Relaxed structures: amorphous SiO2/HfO2 with an oxide layer of 75% Gd and 25% Nb

Each slab has the added oxide between SiO2 below and HfO2 above. Learned potentials melted, quenched and relaxed it. DFT then relaxed only its middle, for up to 12 steps.

A slab (Gd6Hf24Nb2O110Si24), relaxed in r2SCAN:
166
Lattice="10.5 0 0 0 10.5 0 0 0 29" pbc="T T F"
O 2.104 0.169 5.13
O 1.002 2.716 5.068
O 2.278 7.878 5.089
O 9.487 4.816 5.185
O 1.642 5.239 5.196
O 3.65 2.209 5.333
O 10.461 9.365 5.392
Si 0.465 4.179 5.61
Si 2.14 1.703 5.682
Si 1.547 9.244 5.671
O 7.857 9.764 5.738
O 6.905 5.936 5.833
O 4.192 6.049 5.775
Si 2.596 6.413 5.794
O 9.032 7.354 5.775
O 5.622 3.816 5.932
Si 8.516 5.862 6.046
O 6.033 1.217 6.104
Si 9.152 8.893 6.204
Si 4.952 2.414 6.28
Si 5.515 5.344 6.447
Si 6.982 0.121 6.807
O 0.287 3.91 7.2
O 2.01 1.713 7.318
O 2.138 6.531 7.349
O 1.738 9.137 7.275
O 8.753 5.523 7.61
O 6.092 9.52 7.636
O 8.085 0.843 7.79
O 4.447 2.524 7.831
O 9.304 9.105 7.839
O 5.449 5.414 8.083
O 3.814 0.083 8.198
Si 2.284 7.912 8.172
Si 9.769 4.477 8.3
Si 3.244 1.565 8.361
O 3.886 8.082 8.42
Si 4.805 9.402 8.607
Si 8.857 10.32 8.81
O 8.965 3.465 9.309
O 0.12 5.451 9.323
O 6.829 7.231 9.35
Si 5.906 5.893 9.541
O 10.028 0.636 9.576
O 1.659 7.936 9.645
O 2.87 1.767 9.918
O 7.968 9.612 9.944
O 5.406 9.361 10.113
O 6.762 4.654 10.165
Si 6.819 8.542 10.308
O 4.685 6.138 10.505
Si 8.119 3.991 10.621
Si 10.385 5.907 10.853
Si 10.491 0.613 11.128
O 10.29 7.491 11.22
Si 1.216 8.315 11.161
O 1.02 9.893 11.326
O 9.057 5.111 11.383
Si 2.569 1.949 11.519
O 0.851 1.936 11.583
O 7.886 2.875 11.776
O 1.044 5.294 11.788
O 7.021 7.983 11.779
O 2.993 3.44 11.995
Gd 3.242 5.805 11.98
O 9.22 0.384 12.075
O 2.304 7.889 12.272
O 3.192 1.004 12.693
Gd 0.092 3.913 13.243
Si 6.604 8.272 13.306
Si 7.515 2.926 13.405
O 5.018 8.239 13.418
Si 8.499 0.141 13.491
O 7.116 9.834 13.524
O 5.976 3.026 13.733
Gd 3.849 2.956 14.024
O 8.437 4.111 14.009
O 3.432 5.168 14.041
O 8.231 1.614 14.075
Gd 3.4 9.268 14.231
O 7.358 7.267 14.285
O 9.588 9.851 14.4
O 1.323 2.652 14.6
O 0.225 5.422 14.794
O 1.49 8.365 15.059
Gd 8.553 5.893 15.304
Gd 2.277 5.943 15.633
O 3.117 0.784 15.689
Nb 0.087 9.195 15.858
O 3.774 7.71 16.034
Nb 1.775 1.994 16.263
O 3.098 3.701 16.266
O 9.523 7.679 16.273
O 0.244 0.606 16.522
O 8.234 5.66 17.708
O 0.525 2.766 17.824
O 5.387 5.683 17.879
O 2.903 5.82 17.859
O 2.932 2.059 18.034
O 5.423 2.27 17.976
O 8.409 2.303 17.977
Hf 4.138 7.608 17.968
O 0.304 9.069 17.954
O 5.483 9.324 17.961
O 8.325 9.325 18.013
O 2.974 9.398 17.974
Hf 4.096 4.022 18.116
O 0.207 5.769 18.065
Hf 9.345 0.527 18.304
Hf 9.417 7.459 18.333
Hf 4.181 0.469 18.385
Hf 9.436 4.069 18.4
Hf 6.676 5.759 19.408
Hf 6.8 2.316 19.451
Hf 1.619 5.824 19.491
Hf 6.805 9.237 19.458
Hf 1.646 9.257 19.502
Hf 1.596 2.303 19.559
O 2.696 4.032 19.619
O 7.892 7.434 19.624
O 2.705 7.54 19.614
O 7.876 0.559 19.716
O 7.908 4.073 19.713
O 0.156 0.608 19.811
O 5.42 7.505 19.849
O 2.708 0.512 19.875
O 5.388 4.025 19.895
O 5.414 0.511 19.956
O 0.145 3.989 20.004
O 0.175 7.53 19.97
O 1.295 2.282 21.587
O 6.542 2.278 21.575
O 1.298 5.78 21.594
O 6.545 5.785 21.578
O 1.295 9.275 21.587
O 6.543 9.277 21.582
O 4.015 2.271 21.775
O 9.271 2.281 21.777
O 4.02 5.774 21.784
O 9.272 5.777 21.781
O 4.019 9.271 21.781
O 9.27 9.279 21.775
Hf 5.133 0.523 22.064
Hf 10.386 0.528 22.067
Hf 5.131 4.023 22.059
Hf 10.388 4.029 22.076
Hf 5.137 7.524 22.069
Hf 10.389 7.528 22.072
Hf 2.551 2.27 23.172
Hf 7.798 2.277 23.161
Hf 2.554 5.771 23.177
Hf 7.798 5.777 23.164
Hf 2.551 9.269 23.172
Hf 7.801 9.278 23.164
O 1.259 0.527 23.538
O 6.507 0.534 23.533
O 6.506 4.03 23.526
O 1.259 7.53 23.549
O 6.508 7.529 23.543
O 3.702 0.52 23.597
O 8.948 0.528 23.59
O 1.259 4.022 23.55
O 3.702 4.017 23.594
O 8.946 4.026 23.596
O 3.702 7.519 23.599
O 8.948 7.53 23.59

A slab (Gd6Hf24Nb2O110Si24), relaxed in r2SCAN:
166
Lattice="10.5 0 0 0 10.5 0 0 0 29" pbc="T T F"
O 3.56 4.599 5.087
O 1.228 3.155 5.29
O 6.222 5.467 5.341
O 5.62 2.829 5.413
O 1.014 5.761 5.44
O 0.452 0.403 5.684
Si 5.069 4.354 5.734
Si 2.032 4.522 5.739
O 6.392 0.08 5.798
O 8.871 6.285 5.755
O 6.923 8.059 5.862
O 0.21 8.219 5.945
Si 7.275 6.494 6.096
Si 10.4 6.647 6.241
Si 0.953 1.858 6.251
Si 6.131 1.59 6.365
Si 10.399 9.663 6.617
Si 7.186 9.444 6.677
O 8.786 9.761 6.788
O 2.431 1.623 6.86
O 7.603 1.926 6.925
O 10.278 2.245 7.305
O 4.848 4.446 7.34
O 2.263 4.556 7.351
O 5.017 1.381 7.519
O 8.531 4.134 7.68
O 7.056 6.276 7.688
Si 8.781 2.547 7.812
O 0.083 6.417 7.851
Si 3.51 1.493 8.053
O 0.661 9.747 8.063
O 6.623 9.384 8.212
Si 3.548 4.322 8.31
Si 7.683 5.137 8.619
O 3.064 0.186 8.862
O 3.448 2.837 8.957
Si 0.123 5.591 9.248
O 0.331 4.001 9.309
Si 1.486 10.485 9.277
O 8.886 2.198 9.387
O 6.583 4.545 9.594
O 3.921 5.247 9.558
O 8.935 5.771 9.648
O 0.9 1.452 9.668
Si 6.54 9.056 9.818
O 7.249 7.605 9.948
Si 10.349 2.61 10.045
O 1.052 6.252 10.345
O 9.689 8.207 10.299
Si 5.225 4.852 10.507
O 5.075 8.75 10.459
O 1.358 9.608 10.607
Si 8.561 7.127 10.697
O 7.323 10.139 10.737
O 5.481 6.213 11.305
Si 0.09 9.003 11.406
O 5.037 3.603 11.453
O 3.121 7.343 11.514
O 10.154 2.914 11.597
Si 4.707 7.617 11.596
Si 1.689 6.682 11.816
O 9.635 10.126 12.045
O 8.527 6.654 12.17
Si 8.024 10.485 12.198
O 7.979 1.635 12.381
O 0.712 7.877 12.39
O 1.66 5.477 12.849
Si 9.172 2.686 12.896
O 5.19 7.942 13.088
Gd 6.108 3.208 13.25
O 8.294 3.972 13.326
O 7.359 9.828 13.462
O 5.138 1.368 14.046
O 10.021 2.132 14.114
O 5.019 4.845 14.242
Gd 9.191 6.199 14.171
Gd 2.786 4.706 14.546
Hf 5.489 6.782 14.655
O 9.647 8.151 14.89
O 2.793 2.333 15.037
O 3.247 10.081 15.004
Si 3.894 1.132 15.087
O 7.314 6.364 15.148
O 3.446 6.77 15.306
Gd 6.56 10.177 15.446
Gd 0.592 2.384 15.898
O 1.088 4.621 15.893
O 5.264 8.408 15.925
Nb 3.257 8.559 16.229
O 4.823 0.954 16.432
Hf 10.15 9.137 16.434
O 0.962 0.258 16.476
O 8.518 10.476 16.455
O 1.446 8.016 16.574
Gd 1.249 5.882 17.762
O 9.658 7.494 17.907
O 3.157 9.799 17.926
O 3.416 4.698 17.976
O 9.774 4.778 18.008
O 3.526 7.281 18.023
O 10.17 2.037 18.061
O 6.471 4.705 18.134
O 6.489 9.949 18.077
O 2.993 1.884 18.249
O 6.621 1.915 18.219
O 6.471 7.144 18.267
Hf 4.833 0.706 18.448
O 10.082 9.999 18.43
Hf 1.35 0.616 18.506
Hf 8.252 0.576 18.452
Hf 8.215 5.928 18.509
Nb 4.872 5.801 18.642
O 1.325 4.396 19.544
Hf 3.008 3.322 19.65
Hf 10.051 3.38 19.596
Hf 6.605 3.264 19.69
Hf 3.066 8.488 19.662
Hf 10.08 8.466 19.72
Hf 6.5 8.602 19.659
O 8.258 4.466 19.944
O 8.217 9.645 19.904
O 1.458 9.686 19.912
O 4.755 9.68 19.895
O 1.288 7.195 19.963
O 1.265 1.944 20.143
O 8.363 1.934 20.086
O 4.829 1.96 20.094
O 4.813 4.481 20.069
O 8.377 7.128 20.138
O 4.771 7.112 20.174
O 3.052 3.055 21.777
O 6.555 3.058 21.774
O 10.046 3.061 21.778
O 3.068 8.304 21.77
O 6.562 8.308 21.77
O 10.054 8.309 21.777
O 3.057 0.529 21.966
O 6.561 0.532 21.965
O 10.059 0.531 21.968
O 3.061 5.777 21.97
O 6.561 5.779 21.972
O 10.061 5.783 21.98
Hf 1.308 1.645 22.259
Hf 4.809 1.646 22.255
Hf 8.309 1.65 22.257
Hf 1.313 6.892 22.26
Hf 4.812 6.895 22.256
Hf 8.309 6.898 22.262
Hf 3.058 4.309 23.362
Hf 6.557 4.309 23.362
Hf 10.056 4.31 23.367
Hf 3.063 9.557 23.355
Hf 6.562 9.56 23.354
Hf 10.06 9.562 23.36
O 1.302 3.013 23.733
O 4.808 3.015 23.729
O 8.302 3.017 23.735
O 1.318 8.263 23.727
O 4.816 8.266 23.728
O 8.306 8.268 23.734
O 1.31 0.204 23.785
O 4.81 0.208 23.78
O 8.312 0.211 23.782
O 1.312 5.455 23.792
O 4.807 5.458 23.788
O 8.307 5.46 23.792

A slab (Gd6Hf24Nb2O110Si24), relaxed in r2SCAN:
166
Lattice="10.5 0 0 0 10.5 0 0 0 29" pbc="T T F"
O 8.038 7.598 5.16
O 1.297 8.131 5.245
O 9.515 9.741 5.182
O 1.598 0.231 5.409
O 1.614 5.299 5.362
O 8.597 4.931 5.545
O 6.602 9.758 5.638
O 2.584 2.646 5.659
Si 0.568 9.525 5.742
Si 8.099 9.102 5.789
O 4.185 0.449 6.12
Si 8.619 6.443 6.123
Si 1.216 6.733 6.086
Si 2.69 1.112 6.242
O 0.085 3.268 6.157
Si 1.607 3.85 6.167
O 10.165 6.702 6.525
Si 9.147 3.828 6.621
O 7.977 2.748 6.787
Si 5.559 10.349 6.778
O 2.138 6.81 7.421
O 8.351 9.051 7.401
O 0.426 9.484 7.369
O 6.371 1.012 7.525
O 7.773 6.522 7.496
O 2.039 4.202 7.685
O 2.243 1.185 7.811
O 9.152 0.88 7.987
Si 7.746 1.691 7.982
O 5.19 9.317 8.01
O 9.245 4.48 8.129
Si 9.56 9.828 8.157
Si 2.451 5.575 8.433
O 4.374 2.979 8.626
Si 8.066 5.465 8.677
O 4.051 5.562 8.679
O 6.657 4.666 8.756
Si 3.228 1.859 9.035
Si 5.11 4.37 9.151
O 7.575 2.179 9.515
Si 4.82 9.683 9.519
O 4.082 0.617 9.648
O 1.594 5.892 9.717
O 9.606 9.414 9.74
O 8.313 5.878 10.183
O 3.855 8.584 10.216
O 2.362 2.522 10.265
O 6.197 9.605 10.335
O 1.487 9.641 10.519
O 5.223 4.291 10.771
Si 10.472 9.999 11.038
O 10.085 1.044 11.199
Si 1.29 6.104 11.27
O 10.348 6.832 11.296
Si 2.665 8.847 11.254
Gd 8.26 2.041 11.499
Si 8.762 6.641 11.514
O 7.768 7.902 11.664
Si 2.261 3.121 11.774
O 1.568 4.596 11.816
O 2.262 7.326 11.826
Si 6.793 9.212 11.767
O 7.654 10.496 12.21
Si 5.095 4.017 12.345
O 3.707 3.185 12.52
O 10.378 9.302 12.545
O 2.963 9.655 12.635
O 1.446 2.161 12.799
O 8.671 5.662 12.814
O 6.324 3.003 12.865
O 5.625 8.933 12.888
O 5.139 5.336 13.213
O 0.674 6.139 13.757
Si 9.837 5.282 13.945
O 9.942 3.671 14.001
Gd 1.458 8.111 13.992
Gd 8.803 9.979 14.088
O 8.131 1.708 14.213
Hf 4.257 9.932 14.175
O 5.54 0.933 14.293
Si 6.566 2.143 14.29
Gd 5.656 7.061 14.296
O 7.746 8.048 14.405
Nb 1.324 1.773 14.666
O 3.655 8.108 14.704
O 2.823 0.706 14.978
O 0.038 0.524 15.158
O 9.184 5.63 15.431
O 10.416 8.509 15.502
O 6.532 3.024 15.661
Gd 8.878 3.337 15.93
O 0.94 2.877 16.124
Hf 8.473 7.456 16.098
O 6.596 6.365 16.18
O 5.445 9.385 16.195
O 8.418 9.605 16.482
Hf 10.249 9.915 17.056
O 9.415 1.426 17.512
Gd 5.95 2.698 17.84
O 9.838 7.424 17.77
O 2.011 7.508 17.845
O 1.484 0.71 17.937
O 7.474 4.332 17.863
O 9.985 4.326 17.883
Nb 5.992 9.369 17.918
O 7.391 7.85 17.967
O 6.758 0.645 18.103
O 1.941 4.269 18.063
Hf 6.253 6.025 18.098
Hf 0.616 2.574 18.202
Hf 0.759 5.995 18.346
O 4.817 4.703 18.439
O 4.989 7.524 18.633
O 4.266 9.851 18.79
O 4.115 2.246 18.928
O 9.675 9.704 19.063
Hf 3.154 7.911 19.342
Hf 2.884 0.682 19.386
Hf 8.415 0.856 19.391
Hf 3.267 4.056 19.461
Hf 8.683 4.278 19.505
Hf 8.759 7.879 19.495
O 9.742 2.505 19.734
O 1.875 2.488 19.939
O 7.214 2.585 19.873
O 2.256 6.022 19.91
O 7.325 6.033 19.879
O 9.925 6.035 19.853
O 2.011 9.447 19.998
O 7.304 9.474 19.952
O 3.193 0.758 21.562
O 8.444 0.758 21.566
O 3.191 4.258 21.564
O 8.443 4.257 21.568
O 3.193 7.758 21.56
O 8.445 7.756 21.566
O 0.665 0.758 21.754
O 5.915 0.758 21.758
O 0.663 4.258 21.758
O 5.913 4.256 21.758
O 0.664 7.758 21.757
O 5.917 7.757 21.757
Hf 1.779 2.509 22.045
Hf 1.778 6.009 22.044
Hf 7.03 6.006 22.048
Hf 1.78 9.508 22.043
Hf 7.031 9.507 22.048
Hf 7.031 2.508 22.05
Hf 4.443 0.756 23.148
Hf 9.696 0.756 23.149
Hf 4.442 4.255 23.148
Hf 4.444 7.756 23.145
Hf 9.693 4.257 23.152
Hf 9.694 7.757 23.15
O 3.148 2.509 23.52
O 8.4 2.51 23.525
O 3.147 6.012 23.519
O 8.398 6.009 23.524
O 3.149 9.511 23.517
O 8.399 9.51 23.523
O 0.341 2.506 23.572
O 5.59 2.507 23.575
O 0.341 6.008 23.573
O 5.588 6.005 23.57
O 0.342 9.508 23.57
O 5.59 9.506 23.57

A slab (Gd6Hf24Nb2O110Si24), relaxed in r2SCAN:
166
Lattice="10.5 0 0 0 10.5 0 0 0 29" pbc="T T F"
O 6.117 7.909 5.141
O 3.55 8.438 5.079
O 8.722 7.001 5.312
O 0.806 8.001 5.274
O 2.307 5.9 5.52
O 5.354 0.035 5.738
Si 2.321 7.546 5.701
O 6.654 5.325 5.782
Si 4.986 8.916 5.766
Si 7.18 6.887 5.871
O 6.625 2.439 6.143
Si 10.06 7.42 6.178
O 7.717 10.283 6.607
Si 6.469 0.862 6.663
O 0.992 3.598 6.714
Si 6.401 3.985 6.724
Si 1.484 5.181 6.769
O 0.138 6.085 6.939
O 9.618 8.591 7.229
O 4.889 4.062 7.294
O 2.421 7.739 7.316
O 7.299 7.582 7.357
O 4.834 8.659 7.372
Si 8.091 9.01 7.594
O 7.447 4.266 7.923
Si 1.266 2.675 8.049
O 2.571 5.163 7.995
O 0.709 1.144 8.162
O 2.889 2.609 8.24
Si 3.432 8.661 8.166
O 2.777 10.134 8.159
O 6.251 1.048 8.288
Si 3.678 4.028 8.36
Si 1.523 0.052 9.108
O 7.786 9.494 9.083
O 0.592 3.683 9.245
Si 7.522 4.739 9.454
O 0.713 9.175 9.46
Si 6.804 0.18 9.602
O 3.644 8.167 9.648
O 8.985 5.325 9.715
O 6.295 5.775 9.79
O 0.704 6.462 9.762
O 4.265 4.113 9.853
Si 0.031 4.997 10.044
O 7.345 3.476 10.422
O 1.952 0.714 10.51
Si 0.56 7.921 10.468
O 5.63 10.054 10.5
O 7.737 1.001 10.63
Si 5.055 5.241 10.704
O 3.846 6.202 11.171
Si 3.423 7.737 11.166
O 9.73 8.122 11.356
Si 7.759 2.346 11.495
O 1.835 7.901 11.529
O 0.189 4.756 11.675
O 4.056 0.789 12.119
Si 2.449 0.926 12.069
O 9.292 2.552 12.051
O 5.65 4.782 12.096
Si 5.106 10.061 12.057
O 4.213 8.668 12.199
O 2.009 2.347 12.65
O 6.818 2.453 12.787
Si 9.736 3.964 12.787
Si 9.305 8.28 12.922
O 1.739 10.341 13.06
O 6.154 10.123 13.225
O 8.41 4.764 13.255
O 7.829 7.793 13.359
Gd 2.328 4.396 13.552
O 9.521 9.736 13.576
Nb 6.259 4.098 13.761
O 10.213 7.187 13.801
O 2.976 6.494 13.932
O 0.201 3.569 14
Gd 1.7 8.254 14.003
Gd 0.161 1.196 14.129
O 4.437 3.708 14.247
O 6.475 5.771 14.699
Hf 8.408 6.382 14.804
Gd 7.361 9.63 14.913
O 8.641 1.139 15.261
O 6.897 3.208 15.484
O 2.105 4.475 15.815
O 9.556 5.046 15.871
Gd 4.178 6.557 15.871
O 1.12 0.879 16.021
O 8.213 7.822 16.115
O 2.001 8.058 16.088
Si 7.635 1.952 16.192
O 5.665 8.162 16.225
Gd 4.568 2.768 16.288
O 6.325 0.92 16.43
Nb 0.554 4.623 16.859
O 5.056 4.765 16.912
O 8.11 2.332 17.718
O 3.032 2.338 17.817
O 0.252 2.994 17.782
O 3.022 6.443 17.838
Hf 6.832 7.965 17.807
Hf 1.407 1.167 17.901
O 0.399 6.201 17.93
Hf 1.67 7.882 17.991
O 7.921 9.774 18.002
O 7.959 6.072 18.1
O 2.34 9.83 18.136
O 5.628 2.674 18.29
Hf 6.396 4.709 18.468
Hf 6.47 0.764 18.576
O 5.439 9.441 18.622
O 5.578 6.627 18.773
O 10.302 0.863 19.18
O 10.444 8.229 19.203
Hf 9.252 2.81 19.478
Hf 9.375 6.34 19.482
Hf 3.948 2.741 19.618
Hf 3.809 6.025 19.613
Hf 9.148 9.725 19.584
Hf 3.738 9.885 19.612
O 10.137 4.533 19.745
O 5.003 0.977 19.947
O 7.69 4.106 19.947
O 5.07 4.461 19.923
O 2.823 7.949 19.949
O 7.853 0.961 20.047
O 2.516 1.056 20.033
O 2.614 4.406 20.003
O 7.959 7.97 19.995
O 3.754 2.705 21.663
O 9.003 2.702 21.662
O 3.754 6.194 21.662
O 9.003 6.199 21.661
O 3.757 9.695 21.657
O 9.009 9.697 21.661
O 1.224 2.698 21.853
O 6.474 2.699 21.856
O 1.225 6.197 21.853
O 6.475 6.197 21.858
O 1.229 9.698 21.86
O 6.48 9.696 21.85
Hf 2.341 0.949 22.142
Hf 7.592 0.949 22.138
Hf 2.344 4.448 22.144
Hf 7.593 4.448 22.144
Hf 2.344 7.946 22.14
Hf 7.595 7.947 22.144
Hf 5.006 2.697 23.249
Hf 10.255 2.698 23.247
Hf 5.006 6.196 23.25
Hf 10.257 6.197 23.247
Hf 5.009 9.695 23.242
Hf 10.256 9.696 23.249
O 3.709 0.95 23.613
O 8.957 0.951 23.615
O 3.71 4.455 23.623
O 8.961 4.455 23.62
O 3.713 7.948 23.612
O 8.963 7.949 23.619
O 0.9 0.949 23.671
O 6.151 0.945 23.663
O 0.904 4.445 23.67
O 6.154 4.444 23.674
O 0.906 7.945 23.67
O 6.156 7.949 23.67

A slab (Gd6Hf24Nb2O110Si24), relaxed in r2SCAN:
166
Lattice="10.5 0 0 0 10.5 0 0 0 29" pbc="T T F"
O 10.174 3.996 5.202
O 0.719 6.55 5.27
O 10.313 9.225 5.362
O 7.575 3.194 5.504
O 9.475 1.37 5.593
O 2.319 4.42 5.58
O 6.128 1.006 5.68
Si 0.816 5 5.834
Si 9.132 2.937 5.91
O 4.923 3.544 5.854
Si 0.765 8.012 5.973
O 2.261 8.677 6.033
O 4.152 6.164 6.122
Si 10.264 0.127 6.247
Si 6.217 2.586 6.181
O 5.412 8.695 6.256
O 3.888 0.28 6.433
Si 3.755 4.588 6.353
O 1.303 0.606 6.463
Si 5.433 10.312 6.574
Si 2.505 10.096 6.835
Si 4.936 7.294 6.999
O 0.504 5.069 7.432
O 6.242 6.45 7.446
O 9.269 3.171 7.514
O 0.287 7.834 7.518
O 9.679 10.195 7.709
O 6.409 2.52 7.806
O 3.454 4.271 7.917
O 8.171 8.088 7.867
O 6.099 10.469 8.057
Si 9.75 4.507 8.299
O 4.032 7.667 8.303
Si 9.619 8.668 8.267
O 8.523 5.543 8.425
Si 7.463 6.754 8.439
O 2.544 9.824 8.428
Si 6.594 1.3 8.867
Si 3.477 8.8 9.282
O 8.07 1.153 9.438
O 2.054 2.815 9.428
Si 3.009 4.14 9.472
O 10.175 3.983 9.779
O 9.814 8.485 9.825
O 6.878 6.856 9.942
O 5.604 1.577 10.12
O 4.696 9.337 10.243
Si 0.692 2.808 10.304
O 4.423 4.08 10.274
O 2.546 8.041 10.322
O 10.44 1.357 10.374
O 2.127 5.15 10.498
Si 8.864 1.166 10.835
Si 6.952 6.661 11.545
Si 4.961 1.482 11.602
O 3.394 1.237 11.685
O 8.69 10.306 11.704
Si 4.854 4.334 11.816
Si 5.138 9.196 11.807
O 8.404 2.316 11.895
O 1.03 3.058 11.858
Gd 9.713 8.345 11.898
Si 2.324 8.394 11.868
O 6.089 5.352 11.986
O 1.202 9.524 11.992
O 8.436 6.513 12.123
O 6.232 8.044 12.113
Si 2.058 5.375 12.155
O 5.723 0.149 12.287
O 5.313 2.892 12.426
O 1.703 6.986 12.377
O 3.595 5.017 12.608
O 3.744 8.779 12.628
Gd 1.538 1.045 12.819
Gd 9.691 3.735 13.137
O 1.099 4.97 13.436
Gd 8.272 0.684 13.762
O 10.14 1.72 13.87
O 9.477 9.198 14.104
O 1.646 8.866 14.485
O 2.656 1.006 14.82
O 6.597 1.557 15.024
O 8.669 3.995 15.118
O 4.946 9.859 15.104
Si 0.139 8.877 15.181
O 3.669 3.916 15.339
Nb 3.352 8.981 15.407
Gd 1.87 5.609 15.556
O 3.837 7.195 15.576
Gd 6.205 3.623 15.722
O 1.028 3.378 15.91
O 0.054 7.444 15.949
Nb 2.7 2.456 15.978
O 0.233 10.082 16.25
Hf 5.971 0.348 16.576
O 4.721 1.969 16.899
Hf 9.491 3.826 16.901
O 7.881 0.62 17.041
O 2.966 9.126 17.249
O 7.56 3.175 17.329
O 5.76 5.395 17.336
O 0.448 5.352 17.355
O 8.452 5.502 17.549
O 3.026 5.672 17.518
O 5.821 8.806 17.471
O 8.676 8.719 17.673
Hf 9.617 0.035 17.777
Hf 4.645 6.964 17.758
O 2.421 1.938 17.86
Hf 9.716 6.994 17.852
O 9.898 2.057 18.046
O 5.968 0.621 18.748
Hf 4.361 2.019 18.942
Hf 7.552 2.012 18.99
Hf 7.042 5.192 19.014
O 0.845 7.393 18.981
Hf 7.128 8.774 19.049
Hf 1.836 5.474 19.077
Hf 2.153 9.069 19.137
O 0.696 10.472 19.111
Hf 1.111 2.112 19.339
O 5.904 3.3 19.259
O 5.989 7.032 19.28
O 0.609 3.943 19.433
O 3.336 7.296 19.499
O 8.428 0.119 19.582
O 3.366 0.224 19.625
O 3.208 3.605 19.615
O 8.434 7.134 19.569
O 8.436 3.756 19.656
O 2.045 1.947 21.202
O 7.295 1.949 21.206
O 2.036 5.433 21.205
O 7.286 5.433 21.206
O 2.043 8.937 21.204
O 7.295 8.937 21.205
O 4.57 1.942 21.399
O 9.819 1.939 21.396
O 4.562 5.441 21.406
O 9.812 5.435 21.401
O 4.565 8.938 21.4
O 9.819 8.934 21.393
Hf 3.454 0.191 21.688
Hf 8.706 0.186 21.687
Hf 3.449 3.69 21.691
Hf 8.695 3.686 21.692
Hf 3.449 7.188 21.692
Hf 8.7 7.184 21.689
Hf 0.786 1.938 22.784
Hf 6.037 1.941 22.789
Hf 0.781 5.434 22.788
Hf 6.032 5.439 22.792
Hf 0.785 8.934 22.784
Hf 6.035 8.938 22.786
O 2.077 0.19 23.153
O 4.888 0.19 23.214
O 7.328 0.191 23.153
O 10.138 0.184 23.212
O 2.073 3.687 23.162
O 4.881 3.689 23.221
O 7.322 3.689 23.168
O 10.131 3.685 23.218
O 2.073 7.186 23.159
O 4.884 7.193 23.222
O 7.325 7.186 23.157
O 10.134 7.187 23.217
